Relaxed structures: I4/mmm Gd2BiO2(101) on P-3m1 HfS2(0001)

5 cells of Gd2BiO2(101) on 12 of HfS2(0001), with [11-1] along [11-20]; the film is strained by +4.4% and −3.8% in the plane and +0.6% along its normal. The learned potential PET-MAD placed the film on the substrate, for up to three pairs of terminations. DFT then relaxed up to 6 Å on each side of the interface, with the rest of the substrate held and the rest of the film rigid, and the same atoms of each slab alone.

The interface (20 Bi, 40 Gd, 48 Hf, 40 O and 96 S atoms), relaxed in r2SCAN+rVV10:
244
Lattice="7.2596 0 0 -3.6298 18.8611 0 0 0 50.4" pbc="T T F"
S 1.813 1.04 7.161
S 5.443 1.04 7.161
S -0.002 4.183 7.161
S 3.628 4.183 7.161
S 1.813 7.327 7.161
S 5.443 7.327 7.161
S -0.002 10.47 7.161
S 3.628 10.47 7.161
S -1.817 13.614 7.161
S 1.813 13.614 7.161
S -0.002 16.757 7.161
S 3.628 16.757 7.161
Hf 1.81 3.13 8.597
Hf 5.439 3.13 8.597
Hf -0.005 6.273 8.597
Hf 3.624 6.273 8.597
Hf 1.81 9.417 8.597
Hf 5.439 9.417 8.597
Hf -0.005 12.56 8.597
Hf 3.624 12.56 8.597
Hf -1.82 15.704 8.597
Hf 1.81 15.704 8.597
Hf -0.005 18.847 8.597
Hf 3.624 18.847 8.597
S -0.003 2.088 10.032
S 3.626 2.088 10.032
S 1.812 5.232 10.032
S 5.441 5.232 10.032
S -0.003 8.375 10.032
S 3.626 8.375 10.032
S -1.818 11.519 10.032
S 1.812 11.519 10.032
S -0.003 14.662 10.032
S 3.626 14.662 10.032
S -1.818 17.806 10.032
S 1.812 17.806 10.032
S 1.815 1.048 13.043
S 5.445 1.048 13.043
S 0 4.191 13.043
S 3.63 4.191 13.043
S 1.815 7.335 13.043
S 5.445 7.335 13.043
S 0 10.478 13.043
S 3.63 10.478 13.043
S -1.815 13.622 13.043
S 1.815 13.622 13.043
S 0 16.765 13.043
S 3.63 16.765 13.043
Hf 0 0 14.479
Hf 3.63 0 14.479
Hf 1.815 3.143 14.479
Hf 5.445 3.143 14.479
Hf 0 6.287 14.479
Hf 3.63 6.287 14.479
Hf -1.815 9.431 14.479
Hf 1.815 9.431 14.479
Hf 0 12.574 14.479
Hf 3.63 12.574 14.479
Hf -1.815 15.718 14.479
Hf 1.815 15.718 14.479
S 0 2.096 15.915
S 3.63 2.096 15.915
S 1.815 5.239 15.915
S 5.445 5.239 15.915
S 0 8.383 15.915
S 3.63 8.383 15.915
S -1.815 11.526 15.915
S 1.815 11.526 15.915
S 0 14.67 15.915
S 3.63 14.67 15.915
S -1.815 17.813 15.915
S 1.815 17.813 15.915
S 1.815 1.048 18.928
S 5.445 1.048 18.928
S 0 4.191 18.928
S 3.63 4.191 18.928
S 1.815 7.335 18.928
S 5.445 7.335 18.928
S 0 10.478 18.928
S 3.63 10.478 18.928
S -1.815 13.622 18.928
S 1.815 13.622 18.928
S 0 16.765 18.928
S 3.63 16.765 18.928
Hf 0 0 20.364
Hf 3.63 0 20.364
Hf 1.815 3.143 20.364
Hf 5.445 3.143 20.364
Hf 0 6.287 20.364
Hf 3.63 6.287 20.364
Hf -1.815 9.431 20.364
Hf 1.815 9.431 20.364
Hf 0 12.574 20.364
Hf 3.63 12.574 20.364
Hf -1.815 15.718 20.364
Hf 1.815 15.718 20.364
S 0 2.096 21.8
S 3.63 2.096 21.8
S 1.815 5.239 21.8
S 5.445 5.239 21.8
S 0 8.383 21.8
S 3.63 8.383 21.8
S -1.815 11.526 21.8
S 1.815 11.526 21.8
S 0 14.67 21.8
S 3.63 14.67 21.8
S -1.815 17.813 21.8
S 1.815 17.813 21.8
S 3.66 10.434 24.717
S 0.026 10.453 24.739
S -1.811 13.609 24.679
S 1.791 13.604 24.69
S 1.846 7.319 24.798
S 5.479 7.342 24.812
S 0.001 16.805 24.78
S 3.612 16.776 24.761
S 1.834 1.041 24.871
S 5.44 1.045 24.891
S 0.008 4.177 24.871
S 3.648 4.2 24.866
Hf -0.025 12.575 26.128
Hf 3.635 12.551 26.075
Hf -1.812 15.688 26.134
Hf 1.78 15.671 26.14
Hf 0.015 6.326 26.244
Hf 1.841 9.445 26.162
Hf -1.781 9.484 26.213
Hf -3.621 18.816 26.24
Hf 3.627 0 26.316
Hf 1.847 3.155 26.277
Hf 5.434 3.179 26.307
Hf 3.678 6.351 26.262
S 3.592 14.611 27.53
S -1.819 11.585 27.628
S 1.794 11.573 27.645
S 0.001 2.084 27.736
S 1.842 5.296 27.685
S 0.058 8.446 27.748
S 3.662 8.487 27.677
S -0.013 14.652 27.651
S -1.824 17.71 27.678
S 3.633 2.096 27.793
S 5.476 5.296 27.783
S 1.843 17.749 27.773
O 2.639 7.387 30.143
O 3.533 11.173 30.068
O 1.839 3.68 30.215
Gd 2.131 9.488 30.192
Gd 2.882 13.231 30.222
O 4.166 15.023 30.166
O -2.518 18.853 30.22
Gd 3.492 17.076 30.339
Gd 1.246 5.756 30.442
Gd 0.473 2.023 30.546
Gd 3.442 3.367 31.704
Gd 4.197 7.12 31.69
Gd 4.988 10.885 31.676
Gd -1.572 14.695 31.695
Gd -0.914 18.482 31.71
O 3.517 9.223 31.933
O 4.272 12.987 31.936
O 2.762 5.459 32.016
O -2.297 16.79 31.989
O 2.046 1.702 32.059
Bi -0.057 8.4 32.543
Bi 0.706 12.177 32.486
Bi 1.382 15.926 32.57
Bi 5.668 0.75 32.675
Bi -0.855 4.578 32.661
O 3.674 7.236 33.85
O 4.416 10.995 33.834
O -2.134 14.767 33.846
O 2.933 3.467 33.875
O -1.43 18.547 33.873
Gd 2.963 9.322 34.146
Gd 3.692 13.08 34.142
Gd 1.496 1.783 34.233
Gd 2.226 5.554 34.207
Gd -2.857 16.861 34.183
Gd 4.594 3.083 35.382
Gd 5.32 6.855 35.382
Gd -1.214 10.627 35.382
Gd -0.488 14.399 35.382
Gd 0.238 18.172 35.382
O 3.172 1.448 35.71
O 3.898 5.22 35.71
O 4.623 8.992 35.71
O -1.91 12.764 35.71
O -1.184 16.537 35.71
Bi 6.895 0.444 36.644
Bi 0.361 4.216 36.644
Bi 1.087 7.988 36.644
Bi 1.813 11.76 36.644
Bi 2.539 15.533 36.644
O 4.087 3.209 37.574
O 4.813 6.981 37.574
O -1.721 10.753 37.574
O -0.995 14.525 37.574
O -0.269 18.297 37.574
Gd 2.665 1.573 37.902
Gd 3.391 5.345 37.902
Gd 4.117 9.117 37.902
Gd -2.417 12.89 37.902
Gd -1.691 16.662 37.902
Gd 5.68 2.892 39.076
Gd -0.853 6.664 39.076
Gd -0.127 10.436 39.076
Gd 0.599 14.209 39.076
Gd 1.325 17.981 39.076
O 4.273 1.211 39.411
O 4.999 4.983 39.411
O -1.535 8.756 39.411
O -0.809 12.528 39.411
O -0.083 16.3 39.411
Bi 0.694 0.169 40.392
Bi 1.42 3.941 40.392
Bi 2.146 7.713 40.392
Bi 2.872 11.486 40.392
Bi 3.598 15.258 40.392
O 5.216 2.97 41.257
O 5.942 6.743 41.257
O -0.592 10.515 41.257
O 0.134 14.287 41.257
O 0.86 18.059 41.257
Gd 3.81 1.292 41.607
Gd 4.536 5.064 41.607
Gd 5.262 8.837 41.607
Gd -1.272 12.609 41.607
Gd -0.546 16.381 41.607
Gd 6.566 2.687 42.922
Gd 0.032 6.459 42.922
Gd 0.758 10.232 42.922
Gd 1.484 14.004 42.922
Gd 2.21 17.776 42.922
O 5.267 0.982 43.218
O 5.993 4.754 43.218
O -0.541 8.527 43.218
O 0.185 12.299 43.218
O 0.911 16.071 43.218
Bi 2.252 3.749 43.407
Bi 2.978 7.522 43.407
Bi 3.704 11.294 43.407
Bi -2.829 15.066 43.407
Bi -2.103 18.838 43.407

The strained slab of I4/mmm Gd2BiO2(101) alone (20 Bi, 40 Gd and 40 O atoms), relaxed in r2SCAN+rVV10:
100
Lattice="7.2596 0 0 -3.6298 18.8611 0 0 0 26.88" pbc="T T F"
O 1.828 3.732 6.729
O 4.045 15.02 6.742
O -2.492 18.802 6.713
O 2.53 7.502 6.769
O 3.288 11.256 6.773
Gd 0.523 2.01 7.174
Gd 1.2 5.796 7.241
Gd 2.699 13.318 7.232
Gd 3.45 17.086 7.178
Gd 1.927 9.567 7.271
Gd 3.397 3.384 8.399
Gd 4.133 7.15 8.41
Gd 4.894 10.914 8.416
Gd -1.628 14.693 8.409
Gd -0.934 18.475 8.399
O 1.99 1.702 8.689
O 2.712 5.472 8.709
O 3.452 9.243 8.721
O 4.199 13.018 8.711
O -2.343 16.791 8.693
Bi 5.635 0.767 9.189
Bi 6.348 4.333 9.208
Bi -0.193 8.19 9.226
Bi 0.546 12.155 9.214
Bi 1.291 16.033 9.213
O 2.915 3.459 10.547
O 4.377 11.003 10.55
O -2.154 14.783 10.544
O -1.438 18.557 10.543
O 3.645 7.226 10.551
Gd 1.48 1.784 10.957
Gd 2.204 5.551 10.968
Gd 2.937 9.322 10.97
Gd 3.669 13.097 10.959
Gd -2.867 16.872 10.952
Gd 4.608 3.076 12.067
Gd 5.333 6.848 12.067
Gd -1.2 10.621 12.067
Gd -0.474 14.393 12.067
Gd 0.252 18.165 12.067
O 3.185 1.441 12.395
O 3.911 5.213 12.395
O 4.637 8.986 12.395
O -1.897 12.758 12.395
O -1.171 16.53 12.395
Bi 6.908 0.437 13.329
Bi 0.375 4.209 13.329
Bi 1.101 7.981 13.329
Bi 1.827 11.754 13.329
Bi 2.553 15.526 13.329
O 4.101 3.202 14.259
O 4.827 6.974 14.259
O -1.707 10.746 14.259
O -0.981 14.519 14.259
O -0.255 18.291 14.259
Gd 2.679 1.566 14.587
Gd 3.405 5.339 14.587
Gd 4.131 9.111 14.587
Gd -2.403 12.883 14.587
Gd -1.677 16.655 14.587
Gd 5.694 2.885 15.761
Gd -0.84 6.657 15.761
Gd -0.114 10.43 15.761
Gd 0.612 14.202 15.761
Gd 1.338 17.974 15.761
O 4.286 1.204 16.096
O 5.012 4.977 16.096
O -1.521 8.749 16.096
O -0.795 12.521 16.096
O -0.069 16.293 16.096
Bi 0.707 0.162 17.077
Bi 1.433 3.934 17.077
Bi 2.159 7.707 17.077
Bi 2.885 11.479 17.077
Bi 3.611 15.251 17.077
O 5.229 2.964 17.942
O 5.955 6.736 17.942
O -0.579 10.508 17.942
O 0.147 14.28 17.942
O 0.873 18.053 17.942
Gd 3.823 1.285 18.292
Gd 4.549 5.058 18.292
Gd 5.275 8.83 18.292
Gd -1.259 12.602 18.292
Gd -0.533 16.374 18.292
Gd 6.579 2.68 19.607
Gd 0.046 6.453 19.607
Gd 0.772 10.225 19.607
Gd 1.498 13.997 19.607
Gd 2.224 17.769 19.607
O 5.28 0.976 19.903
O 6.006 4.748 19.903
O -0.528 8.52 19.903
O 0.198 12.292 19.903
O 0.924 16.064 19.903
Bi 2.266 3.743 20.093
Bi 2.992 7.515 20.093
Bi 3.718 11.287 20.093
Bi -2.816 15.059 20.093
Bi -2.09 18.832 20.093

The strained slab of I4/mmm Gd2BiO2(101) alone (20 Bi, 40 Gd and 40 O atoms), relaxed in r2SCAN+rVV10:
100
Lattice="7.2596 0 0 -3.6298 18.8611 0 0 0 26.88" pbc="T T F"
O 6.896 1.819 6.743
O 0.363 5.591 6.743
O 1.091 9.362 6.743
O 1.817 13.133 6.743
O 2.541 16.906 6.743
Gd 1.014 3.515 6.772
Gd 1.742 7.286 6.774
Gd 2.469 11.059 6.773
Gd 3.193 14.832 6.772
Gd -3.343 18.604 6.771
Bi 3.045 0.97 7.979
Bi 3.77 4.737 7.98
Bi 4.498 8.519 7.982
Bi -2.034 12.301 7.981
Bi -1.309 16.07 7.98
O 0.178 3.677 8.727
O 0.905 7.449 8.727
O 1.632 11.221 8.727
O 2.358 14.994 8.727
O 3.082 18.767 8.727
Gd 6.002 2 8.871
Gd -0.532 5.773 8.87
Gd 0.196 9.544 8.87
Gd 0.922 13.316 8.87
Gd 1.647 17.089 8.871
Gd 1.711 3.366 10.366
Gd 2.439 7.137 10.367
Gd 3.165 10.909 10.367
Gd 3.89 14.681 10.366
Gd -2.644 18.454 10.366
O 0.199 1.701 10.608
O 0.926 5.473 10.608
O 1.652 9.245 10.609
O 2.378 13.018 10.609
O 3.104 16.79 10.608
Bi 3.996 0.69 11.829
Bi 4.722 4.461 11.829
Bi 5.448 8.233 11.829
Bi -1.086 12.006 11.83
Bi -0.36 15.779 11.83
O 1.08 3.465 12.489
O 1.806 7.237 12.489
O 2.532 11.009 12.489
O 3.258 14.782 12.489
O -3.276 18.554 12.489
Gd -0.342 1.829 12.817
Gd 0.384 5.602 12.817
Gd 1.11 9.374 12.817
Gd 1.836 13.146 12.817
Gd 2.562 16.918 12.817
Gd 2.638 3.051 14.051
Gd 3.364 6.824 14.051
Gd 4.09 10.596 14.051
Gd -2.443 14.368 14.051
Gd -1.717 18.14 14.051
O 1.216 1.416 14.379
O 1.942 5.189 14.379
O 2.668 8.961 14.379
O 3.394 12.733 14.379
O -3.14 16.505 14.379
Bi 4.939 0.412 15.313
Bi 5.665 4.184 15.313
Bi -0.868 7.957 15.313
Bi -0.143 11.729 15.313
Bi 0.584 15.501 15.313
O 2.124 3.183 16.248
O 2.85 6.955 16.248
O 3.576 10.727 16.248
O 4.302 14.499 16.248
O -2.232 18.271 16.248
Gd 0.644 1.515 16.465
Gd 1.37 5.287 16.465
Gd 2.096 9.059 16.465
Gd 2.822 12.831 16.465
Gd 3.548 16.604 16.465
Gd 3.504 2.906 17.984
Gd 4.23 6.679 17.984
Gd 4.956 10.451 17.984
Gd -1.578 14.223 17.984
Gd -0.852 17.995 17.984
O 2.108 1.224 18.131
O 2.834 4.997 18.131
O 3.56 8.769 18.131
O 4.285 12.541 18.131
O -2.248 16.313 18.131
Bi 5.732 0.207 18.757
Bi 6.458 3.98 18.757
Bi -0.076 7.752 18.757
Bi 0.65 11.524 18.757
Bi 1.376 15.296 18.757
Gd 1.249 1.387 20.039
Gd 1.974 5.16 20.039
Gd 2.7 8.932 20.039
Gd 3.426 12.704 20.039
Gd -3.107 16.476 20.039
O 2.573 3.093 20.1
O 3.299 6.865 20.1
O 4.025 10.637 20.1
O -2.508 14.409 20.1
O -1.782 18.182 20.1

The interface (20 Bi, 40 Gd, 48 Hf, 40 O and 96 S atoms), relaxed in r2SCAN+rVV10:
244
Lattice="7.2596 0 0 -3.6298 18.8611 0 0 0 50.4" pbc="T T F"
S 1.813 1.04 6.886
S 5.443 1.04 6.886
S -0.002 4.183 6.886
S 3.628 4.183 6.886
S 1.813 7.327 6.886
S 5.443 7.327 6.886
S -0.002 10.47 6.886
S 3.628 10.47 6.886
S -1.817 13.614 6.886
S 1.813 13.614 6.886
S -0.002 16.757 6.886
S 3.628 16.757 6.886
Hf 1.81 3.13 8.321
Hf 5.439 3.13 8.321
Hf -0.005 6.273 8.321
Hf 3.624 6.273 8.321
Hf 1.81 9.417 8.321
Hf 5.439 9.417 8.321
Hf -0.005 12.56 8.321
Hf 3.624 12.56 8.321
Hf -1.82 15.704 8.321
Hf 1.81 15.704 8.321
Hf -0.005 18.847 8.321
Hf 3.624 18.847 8.321
S -0.003 2.088 9.756
S 3.626 2.088 9.756
S 1.812 5.232 9.756
S 5.441 5.232 9.756
S -0.003 8.375 9.756
S 3.626 8.375 9.756
S -1.818 11.519 9.756
S 1.812 11.519 9.756
S -0.003 14.662 9.756
S 3.626 14.662 9.756
S -1.818 17.806 9.756
S 1.812 17.806 9.756
S 1.815 1.048 12.767
S 5.445 1.048 12.767
S 0 4.191 12.767
S 3.63 4.191 12.767
S 1.815 7.335 12.767
S 5.445 7.335 12.767
S 0 10.478 12.767
S 3.63 10.478 12.767
S -1.815 13.622 12.767
S 1.815 13.622 12.767
S 0 16.765 12.767
S 3.63 16.765 12.767
Hf 0 0 14.203
Hf 3.63 0 14.203
Hf 1.815 3.143 14.203
Hf 5.445 3.143 14.203
Hf 0 6.287 14.203
Hf 3.63 6.287 14.203
Hf -1.815 9.431 14.203
Hf 1.815 9.431 14.203
Hf 0 12.574 14.203
Hf 3.63 12.574 14.203
Hf -1.815 15.718 14.203
Hf 1.815 15.718 14.203
S 0 2.096 15.639
S 3.63 2.096 15.639
S 1.815 5.239 15.639
S 5.445 5.239 15.639
S 0 8.383 15.639
S 3.63 8.383 15.639
S -1.815 11.526 15.639
S 1.815 11.526 15.639
S 0 14.67 15.639
S 3.63 14.67 15.639
S -1.815 17.813 15.639
S 1.815 17.813 15.639
S 1.815 1.048 18.652
S 5.445 1.048 18.652
S 0 4.191 18.652
S 3.63 4.191 18.652
S 1.815 7.335 18.652
S 5.445 7.335 18.652
S 0 10.478 18.652
S 3.63 10.478 18.652
S -1.815 13.622 18.652
S 1.815 13.622 18.652
S 0 16.765 18.652
S 3.63 16.765 18.652
Hf 0 0 20.088
Hf 3.63 0 20.088
Hf 1.815 3.143 20.088
Hf 5.445 3.143 20.088
Hf 0 6.287 20.088
Hf 3.63 6.287 20.088
Hf -1.815 9.431 20.088
Hf 1.815 9.431 20.088
Hf 0 12.574 20.088
Hf 3.63 12.574 20.088
Hf -1.815 15.718 20.088
Hf 1.815 15.718 20.088
S 0 2.096 21.524
S 3.63 2.096 21.524
S 1.815 5.239 21.524
S 5.445 5.239 21.524
S 0 8.383 21.524
S 3.63 8.383 21.524
S -1.815 11.526 21.524
S 1.815 11.526 21.524
S 0 14.67 21.524
S 3.63 14.67 21.524
S -1.815 17.813 21.524
S 1.815 17.813 21.524
S 0 16.797 24.431
S 3.636 16.771 24.417
S 1.811 1.073 24.459
S 5.437 1.061 24.467
S -0.007 4.203 24.528
S 3.619 4.239 24.543
S 0.01 10.455 24.537
S 3.607 10.492 24.544
S -1.842 13.643 24.472
S 1.826 13.615 24.458
S 1.823 7.337 24.592
S 5.436 7.332 24.59
Hf 1.81 15.74 25.831
Hf -3.621 18.848 25.848
Hf 3.61 0.013 25.882
Hf 1.821 3.147 25.93
Hf 5.418 3.138 25.908
Hf -0.019 12.619 25.876
Hf 3.629 12.628 25.941
Hf -1.804 15.767 25.876
Hf 0 6.275 25.984
Hf 3.626 6.309 26.046
Hf 1.823 9.457 25.992
Hf 5.42 9.476 25.96
S 0.015 14.718 27.322
S -1.82 17.842 27.345
S -0.029 2.057 27.37
S 3.617 2.089 27.378
S -1.817 11.597 27.372
S 1.786 11.615 27.429
S 3.623 14.765 27.371
S 1.819 17.815 27.368
S 1.792 5.196 27.464
S 5.468 5.217 27.478
S -0.009 8.416 27.464
S 3.631 8.428 27.471
Gd 2.461 15.878 30.029
Gd 6.773 0.866 30.099
O 2.897 13.786 30.242
O 3.692 17.65 30.183
O 0.678 2.687 30.277
Gd 0.013 4.703 30.282
O 1.363 6.382 30.295
Gd 0.783 8.45 30.311
O 2.06 10.168 30.333
Bi 3.673 0.161 30.445
Bi 4.277 3.404 30.413
Bi 4.974 7.587 30.445
Bi -1.58 10.88 30.418
Gd 1.43 12.218 30.39
Bi -0.645 15.037 30.505
Gd 1.792 2.392 32.128
Gd 2.55 6.126 32.122
Gd 4.083 13.625 32.08
Gd -2.461 17.422 32.057
O 0.332 0.678 32.245
Gd 3.232 9.896 32.164
O 3.281 15.745 32.209
O 0.993 4.505 32.328
O 1.752 8.217 32.364
O 2.492 12.024 32.359
Bi 4.806 3.485 33.462
Bi 5.534 7.25 33.464
Bi -0.997 10.933 33.462
Bi 0.464 18.696 33.476
Bi -0.259 14.847 33.554
O -3.13 17.554 34.242
O 1.17 2.488 34.306
O 1.918 6.245 34.305
O 2.613 10.033 34.334
O 3.408 13.786 34.261
Gd 2.707 15.868 34.446
Gd 7.041 0.775 34.483
Gd 0.47 4.582 34.548
Gd 1.924 12.141 34.548
Gd 1.194 8.341 34.558
Gd 2.744 2.13 35.879
Gd 3.47 5.902 35.879
Gd 4.196 9.674 35.879
Gd -2.337 13.447 35.879
Gd -1.611 17.219 35.879
O 1.322 0.495 36.207
O 2.048 4.267 36.207
O 2.774 8.039 36.207
O 3.5 11.811 36.207
O 4.226 15.584 36.207
Bi 5.771 3.263 37.141
Bi -0.763 7.035 37.141
Bi -0.037 10.807 37.141
Bi 0.689 14.58 37.141
Bi 1.415 18.352 37.141
O 2.237 2.256 38.071
O 2.963 6.028 38.071
O 3.689 9.8 38.071
O 4.415 13.572 38.071
O -2.118 17.345 38.071
Gd 0.816 0.62 38.399
Gd 1.542 4.392 38.399
Gd 2.267 8.165 38.399
Gd 2.993 11.937 38.399
Gd 3.719 15.709 38.399
Gd 3.893 1.923 39.489
Gd 4.619 5.696 39.489
Gd 5.344 9.468 39.489
Gd -1.189 13.24 39.489
Gd -0.463 17.012 39.489
O 2.491 0.245 39.902
O 3.217 4.017 39.902
O 3.943 7.789 39.902
O 4.669 11.561 39.902
O -1.865 15.334 39.902
Bi -0.231 2.999 41.151
Bi 0.495 6.772 41.151
Bi 1.221 10.544 41.151
Bi 1.947 14.316 41.151
Bi 2.673 18.088 41.151
O 3.4 2.011 41.74
O 4.126 5.784 41.74
O 4.852 9.556 41.74
O -1.682 13.328 41.74
O -0.956 17.1 41.74
Gd 2.023 0.321 42.025
Gd 2.749 4.094 42.025
Gd 3.475 7.866 42.025
Gd 4.201 11.638 42.025
Gd -2.333 15.41 42.025
Gd 4.89 1.709 43.199
Gd 5.616 5.481 43.199
Gd -0.918 9.253 43.199
Gd -0.192 13.026 43.199
Gd 0.534 16.798 43.199
O 4.336 3.77 43.653
O 5.062 7.542 43.653
O -1.471 11.314 43.653
O -0.745 15.086 43.653
O -0.019 18.859 43.653

The strained slab of I4/mmm Gd2BiO2(101) alone (20 Bi, 40 Gd and 40 O atoms), relaxed in r2SCAN+rVV10:
100
Lattice="7.2596 0 0 -3.6298 18.8611 0 0 0 26.88" pbc="T T F"
Bi 3.254 0.158 6.706
Bi 3.937 3.572 6.692
Bi 4.681 7.544 6.716
Bi -1.861 11.087 6.732
Bi -1.106 14.986 6.776
O 0.267 2.737 6.89
O 1 6.452 6.873
O 1.708 10.265 6.895
O 2.447 14.008 6.902
O 3.201 17.761 6.878
Gd 6.262 0.985 7.124
Gd 0.413 8.54 7.137
Gd -0.37 4.791 7.18
Gd 1.079 12.334 7.197
Gd 1.844 16.076 7.179
Gd 1.672 2.412 8.591
Gd 2.426 6.151 8.558
Gd 3.12 9.934 8.584
Gd 3.889 13.69 8.567
Gd -2.616 17.455 8.551
O 0.258 0.709 8.895
O 0.943 4.513 8.914
O 1.683 8.245 8.9
O 2.405 12.04 8.917
O 3.161 15.805 8.904
Bi 4.741 3.502 9.735
Bi 5.471 7.256 9.741
Bi -1.073 10.939 9.725
Bi 0.401 18.762 9.714
Bi -0.323 14.842 9.796
O 1.145 2.499 10.802
O 1.897 6.257 10.782
O 2.598 10.032 10.799
O 3.347 13.8 10.785
O -3.177 17.573 10.77
Gd 6.985 0.803 11.065
Gd 0.439 4.598 11.09
Gd 1.166 8.352 11.075
Gd 1.885 12.138 11.083
Gd 2.63 15.897 11.068
Gd 2.769 2.124 12.31
Gd 3.495 5.897 12.31
Gd 4.221 9.669 12.31
Gd -2.313 13.441 12.31
Gd -1.587 17.213 12.31
O 1.346 0.489 12.638
O 2.072 4.262 12.638
O 2.798 8.034 12.638
O 3.524 11.806 12.638
O 4.25 15.578 12.638
Bi 5.796 3.257 13.573
Bi -0.738 7.03 13.573
Bi -0.012 10.802 13.573
Bi 0.714 14.574 13.573
Bi 1.44 18.346 13.573
O 2.262 2.25 14.502
O 2.988 6.022 14.502
O 3.714 9.795 14.502
O 4.44 13.567 14.502
O -2.094 17.339 14.502
Gd 0.84 0.615 14.83
Gd 1.566 4.387 14.83
Gd 2.292 8.159 14.83
Gd 3.018 11.931 14.83
Gd 3.744 15.704 14.83
Gd 3.917 1.918 15.921
Gd 4.643 5.69 15.921
Gd 5.369 9.462 15.921
Gd -1.165 13.235 15.921
Gd -0.439 17.007 15.921
O 2.515 0.239 16.334
O 3.241 4.012 16.334
O 3.967 7.784 16.334
O 4.693 11.556 16.334
O -1.841 15.328 16.334
Bi -0.207 2.994 17.582
Bi 0.519 6.766 17.582
Bi 1.245 10.538 17.582
Bi 1.971 14.311 17.582
Bi 2.697 18.083 17.582
O 3.425 2.006 18.172
O 4.151 5.778 18.172
O 4.877 9.55 18.172
O -1.657 13.323 18.172
O -0.931 17.095 18.172
Gd 2.048 0.316 18.456
Gd 2.774 4.088 18.456
Gd 3.499 7.861 18.456
Gd 4.226 11.633 18.456
Gd -2.308 15.405 18.456
Gd 4.915 1.704 19.63
Gd 5.641 5.476 19.63
Gd -0.893 9.248 19.63
Gd -0.167 13.02 19.63
Gd 0.559 16.793 19.63
O 4.361 3.764 20.085
O 5.087 7.537 20.085
O -1.447 11.309 20.085
O -0.721 15.081 20.085
O 0.005 18.853 20.085
